Relaxed surfaces of GeSb7 (Pm)

Miller indices refer to the conventional cell with roughly a = 14.8 Å, b = 4.3 Å, c = 4.5 Å, beta = 123.4°. A slab's termination, or an adsorbate's site, needn't be the most stable one. Unless it was free, the lattice is the bulk crystal's, which may come from another functional.

A (001) slab (2 Ge and 14 Sb atoms), relaxed in RPBE with the first 8 atoms held:
16
Lattice="4.2242 0 0 0 14.6261 0 0 0 19.9235" pbc="T T F"
Sb 0 9.817 8.732
Sb 2.112 13.505 8.746
Ge 0 2.467 8.815
Sb 2.112 6.113 8.788
Sb 0 0.178 11.109
Sb 2.112 11.058 11.14
Sb 2.112 3.905 11.316
Sb 0 7.281 11.275
Sb 2.112 8.554 7.164
Sb 0 12.279 7.153
Sb 0 4.797 7.28
Sb 2.112 1.423 7.356
Sb 2.112 1.358 12.739
Sb 0 12.324 12.699
Ge 0 4.956 12.781
Sb 2.112 8.619 12.764

A (001) slab (2 Ge and 14 Sb atoms), relaxed in RPBE with the first 8 atoms held:
16
Lattice="4.2242 0 0 0 14.6261 0 0 0 19.9235" pbc="T T F"
Sb 2.112 8.554 5.914
Sb 0 12.279 5.903
Sb 0 4.797 6.03
Sb 2.112 1.423 6.106
Sb 2.112 6.113 7.538
Sb 0 9.817 7.482
Sb 2.112 13.505 7.496
Ge 0 2.467 7.565
Sb 0 0.258 10.091
Sb 2.112 11.113 10.124
Sb 0 7.343 10.235
Sb 2.112 3.903 10.252
Sb 2.112 1.407 11.729
Ge 0 4.986 11.689
Sb 2.112 8.664 11.73
Sb 0 12.39 11.664

A (001) slab with H added as an adsorbate (4 Ge, 1 H and 28 Sb atoms), relaxed in RPBE with the first 16 atoms held:
33
Lattice="8.4483 0 0 0 14.6261 0 0 0 19.9235" pbc="T T F"
Sb 2.112 8.554 5.914
Sb 6.336 8.554 5.914
Sb 0 12.279 5.903
Sb 4.224 12.279 5.903
Sb 0 4.797 6.03
Sb 4.224 4.797 6.03
Sb 2.112 1.423 6.106
Sb 6.336 1.423 6.106
Sb 2.112 6.113 7.538
Sb 6.336 6.113 7.538
Sb 0 9.817 7.482
Sb 4.224 9.817 7.482
Sb 2.112 13.505 7.496
Sb 6.336 13.505 7.496
Ge 0 2.467 7.565
Ge 4.224 2.467 7.565
Sb 0 0.144 10.132
Sb 2.259 3.716 10.104
Sb 6.189 3.716 10.104
Sb 0 7.397 10.085
Sb 4.224 0.117 10.177
Sb 4.224 7.245 10.193
Sb 2.114 11.03 10.165
Sb 6.334 11.03 10.165
Ge 0 4.874 11.087
Ge 4.224 4.902 11.708
Sb 2.114 8.549 11.716
Sb 6.334 8.549 11.716
Sb 0 12.294 11.719
Sb 4.224 12.269 11.745
Sb 2.102 1.332 11.756
Sb 6.346 1.332 11.756
H 0 4.964 12.651

A (001) slab with OH added as an adsorbate (4 Ge, 1 H, 1 O and 28 Sb atoms), relaxed in RPBE with the first 16 atoms held:
34
Lattice="8.4483 0 0 0 14.6261 0 0 0 19.9235" pbc="T T F"
Sb 2.112 8.554 5.914
Sb 6.336 8.554 5.914
Sb 0 12.279 5.903
Sb 4.224 12.279 5.903
Sb 0 4.797 6.03
Sb 4.224 4.797 6.03
Sb 2.112 1.423 6.106
Sb 6.336 1.423 6.106
Sb 2.112 6.113 7.538
Sb 6.336 6.113 7.538
Sb 0 9.817 7.482
Sb 4.224 9.817 7.482
Sb 2.112 13.505 7.496
Sb 6.336 13.505 7.496
Ge 0 2.467 7.565
Ge 4.224 2.467 7.565
Sb 8.443 0.146 10.128
Sb 2.302 3.692 10.102
Sb 6.144 3.692 10.12
Sb 0.002 7.41 10.094
Sb 4.228 0.1 10.163
Sb 4.227 7.244 10.184
Sb 2.115 11.034 10.151
Sb 6.335 11.023 10.155
Ge 8.443 4.827 11.09
Ge 4.22 4.916 11.729
Sb 2.124 8.561 11.707
Sb 6.33 8.552 11.716
Sb 4.226 12.262 11.735
Sb 8.447 12.293 11.707
Sb 2.114 1.31 11.751
Sb 6.333 1.309 11.765
O 8.339 4.794 12.934
H 0.762 4.976 13.325

A (001) slab (4 Ge and 28 Sb atoms), relaxed in RPBE with the first 16 atoms held:
32
Lattice="8.4483 0 0 0 14.6261 0 0 0 19.9235" pbc="T T F"
Sb 2.112 8.554 5.914
Sb 6.336 8.554 5.914
Sb 0 12.279 5.903
Sb 4.224 12.279 5.903
Sb 0 4.797 6.03
Sb 4.224 4.797 6.03
Sb 2.112 1.423 6.106
Sb 6.336 1.423 6.106
Sb 2.112 6.113 7.538
Sb 6.336 6.113 7.538
Sb 0 9.817 7.482
Sb 4.224 9.817 7.482
Sb 2.112 13.505 7.496
Sb 6.336 13.505 7.496
Ge 0 2.467 7.565
Ge 4.224 2.467 7.565
Sb 0.003 0.311 10.083
Sb 4.227 0.31 10.083
Sb 2.115 11.164 10.118
Sb 6.338 11.164 10.117
Sb 0.003 7.387 10.24
Sb 4.227 7.383 10.245
Sb 2.117 3.956 10.266
Sb 6.343 3.957 10.266
Sb 2.115 1.448 11.725
Sb 6.338 1.449 11.724
Ge 0.005 5.035 11.705
Ge 4.229 5.028 11.708
Sb 2.115 8.714 11.727
Sb 6.34 8.714 11.727
Sb 0.002 12.436 11.656
Sb 4.227 12.436 11.657
